Relaxed structures from a DFT study of pyridine adsorbed on α-cristobalite SiO2(101) with 4.9 F per nm²

They can include metastable forms and reference structures, such as a clean host or a free molecule. Learned potentials proposed many of the starting structures, and made any amorphous part.

A slab (C5F8H13NO56Si32), relaxed in r2SCAN+rVV10 with the first 40 atoms held:
115
Lattice="12.8567 0 0 -2.0524 12.6918 0 0 0 29" pbc="T T F"
H 7.08 2.814 5
H 3.353 5.987 5
H -0.375 9.16 5
H 8.755 12.333 5
H 1.73 0.184 5.474
H 10.859 3.357 5.474
H 7.132 6.53 5.474
H 3.405 9.703 5.474
O 5.86 1.102 6.332
O 2.133 4.275 6.332
O 11.262 7.448 6.332
O 7.535 10.621 6.332
Si 6.589 2.542 6.355
Si 2.862 5.715 6.355
Si -0.866 8.888 6.355
Si 8.264 12.061 6.355
Si 2.254 0.294 6.843
O 9.267 0.518 6.773
Si 11.383 3.467 6.843
O 5.539 3.691 6.773
Si 7.656 6.64 6.843
O 1.812 6.864 6.773
Si 3.929 9.813 6.843
O 10.941 10.037 6.773
O 0 2.816 6.898
O 9.129 5.989 6.898
O 5.402 9.162 6.898
O 1.675 12.335 6.898
Si 5.232 0.017 7.345
O 2.383 1.84 7.29
Si 1.505 3.19 7.345
O 11.512 5.013 7.29
Si 10.634 6.363 7.345
O 7.785 8.186 7.29
Si 6.907 9.536 7.345
O 4.058 11.358 7.29
O 7.806 2.577 7.414
O 4.078 5.75 7.414
O 0.351 8.923 7.414
O 9.48 12.096 7.414
Si 9.102 1.716 7.844
Si 5.377 4.892 7.843
Si 1.65 8.065 7.843
Si 10.778 11.238 7.845
O 10.407 2.673 7.866
O 6.682 5.845 7.866
O 2.952 9.019 7.866
O -0.776 12.195 7.865
O 5.275 0.647 8.832
O 1.538 3.832 8.828
O 10.664 6.993 8.834
O 6.93 10.164 8.829
O 8.888 1.119 9.323
O 5.181 4.299 9.331
O 1.449 7.47 9.33
O 10.588 10.643 9.332
Si 4.725 0.356 10.319
O 0.296 2.114 10.341
Si 1.01 3.561 10.326
O 9.409 5.272 10.339
Si 10.119 6.725 10.327
Si 6.35 10.004 10.334
O 1.857 11.648 10.282
O 5.59 8.564 10.387
O 3.706 1.553 10.723
O 9.064 7.87 10.739
O 5.393 11.226 10.692
O 11.026 0.618 10.8
Si 9.531 1.229 10.796
Si 5.805 4.49 10.81
O -0.044 4.707 10.751
Si 2.071 7.636 10.813
Si -1.667 10.788 10.825
O 7.271 3.817 10.892
O 3.538 6.974 10.889
O -0.202 10.116 10.915
O 9.654 2.791 11.233
O 5.952 6.054 11.185
O 2.215 9.193 11.219
O -1.503 12.342 11.245
Si 12.511 0.985 11.287
Si 8.79 4.143 11.3
Si 5.04 7.38 11.315
Si 1.311 10.519 11.284
O 5.884 0.334 11.422
O 2.239 3.621 11.369
O 11.342 6.774 11.382
O 7.603 9.966 11.366
Si 3.541 2.763 11.771
O 4.836 3.718 11.845
Si -0.211 5.927 11.794
O 1.089 6.87 11.838
Si 8.882 9.097 11.779
O 10.2 10.021 11.835
O 8.635 0.432 11.853
Si 5.18 12.292 11.992
F 12.483 1.532 12.764
F 8.84 4.675 12.787
F 5.065 7.838 12.82
F 1.379 11.093 12.755
F 5.039 11.135 13.088
F 3.313 2.179 13.214
F -0.424 5.35 13.239
F 8.668 8.509 13.22
H 8.539 2.016 13.484
N 6.87 0.829 13.679
C 7.627 1.871 14.043
H 3.102 12.433 14.036
C 5.742 0.589 14.363
C 7.28 2.719 15.081
H 7.922 3.556 15.317
C 5.332 1.382 15.419
C 6.109 2.473 15.781
H 4.405 1.153 15.926
H 5.804 3.122 16.592

A slab (C5F8H13NO56Si32), relaxed in r2SCAN+rVV10 with the first 40 atoms held:
115
Lattice="12.8567 0 0 -2.0524 12.6918 0 0 0 29" pbc="T T F"
H 7.08 2.814 5
H 3.353 5.987 5
H -0.375 9.16 5
H 8.755 12.333 5
H 1.73 0.184 5.474
H 10.859 3.357 5.474
H 7.132 6.53 5.474
H 3.405 9.703 5.474
O 5.86 1.102 6.332
O 2.133 4.275 6.332
O 11.262 7.448 6.332
O 7.535 10.621 6.332
Si 6.589 2.542 6.355
Si 2.862 5.715 6.355
Si -0.866 8.888 6.355
Si 8.264 12.061 6.355
Si 2.254 0.294 6.843
O 9.267 0.518 6.773
Si 11.383 3.467 6.843
O 5.539 3.691 6.773
Si 7.656 6.64 6.843
O 1.812 6.864 6.773
Si 3.929 9.813 6.843
O 10.941 10.037 6.773
O 0 2.816 6.898
O 9.129 5.989 6.898
O 5.402 9.162 6.898
O 1.675 12.335 6.898
Si 5.232 0.017 7.345
O 2.383 1.84 7.29
Si 1.505 3.19 7.345
O 11.512 5.013 7.29
Si 10.634 6.363 7.345
O 7.785 8.186 7.29
Si 6.907 9.536 7.345
O 4.058 11.358 7.29
O 7.806 2.577 7.414
O 4.078 5.75 7.414
O 0.351 8.923 7.414
O 9.48 12.096 7.414
Si 9.104 1.719 7.845
Si 5.374 4.889 7.845
Si 1.65 8.065 7.842
Si 10.779 11.238 7.843
O 10.406 2.676 7.866
O 6.679 5.846 7.866
O 2.955 9.018 7.866
O -0.775 12.192 7.866
O 5.259 0.643 8.829
O 1.547 3.819 8.832
O 10.667 7.003 8.83
O 6.936 10.164 8.835
O 8.912 1.123 9.332
O 5.16 4.294 9.325
O 1.452 7.472 9.33
O 10.577 10.643 9.33
Si 4.674 0.486 10.332
O 0.176 2.128 10.277
Si 0.994 3.527 10.318
O 9.416 5.287 10.339
Si 10.135 6.732 10.326
O 5.678 8.446 10.343
Si 6.39 9.898 10.328
O 1.858 11.739 10.385
O 3.721 1.713 10.682
O -0.022 4.725 10.722
O 9.084 7.88 10.749
O 5.335 11.044 10.739
Si 9.511 1.27 10.825
O 7.291 3.79 10.81
Si 5.797 4.403 10.802
Si 2.074 7.664 10.808
Si -1.658 10.809 10.813
O 10.975 0.597 10.918
O 3.539 6.99 10.892
O -0.192 10.147 10.891
O 9.674 2.824 11.244
O 5.922 5.965 11.238
O 2.223 9.228 11.182
O -1.515 12.367 11.218
Si 12.489 1 11.283
Si 8.778 4.158 11.288
Si 5.058 7.317 11.303
Si 1.311 10.554 11.314
O 5.924 0.446 11.368
O 2.15 3.498 11.422
O 11.362 6.787 11.373
O 7.612 9.947 11.383
O 8.521 0.504 11.835
Si -0.188 5.934 11.771
O 1.103 6.893 11.842
Si 8.917 9.1 11.794
O 10.216 10.044 11.837
Si 5.151 12.269 11.779
O 4.896 3.611 11.859
Si 3.501 2.765 11.991
F 12.56 1.576 12.753
F 8.758 4.707 12.766
F 5.103 7.848 12.791
F 1.338 11.011 12.819
F 3.369 1.591 13.072
F -0.409 5.349 13.216
F 8.705 8.521 13.238
F 4.939 11.681 13.22
H 4.748 5.203 13.484
N 3.121 3.964 13.687
H 1.443 2.819 14.048
C 3.846 5.027 14.05
C 2.005 3.684 14.376
C 3.478 5.859 15.094
H 4.094 6.715 15.332
C 1.576 4.459 15.437
C 2.32 5.572 15.8
H 0.66 4.198 15.949
H 1.999 6.208 16.616
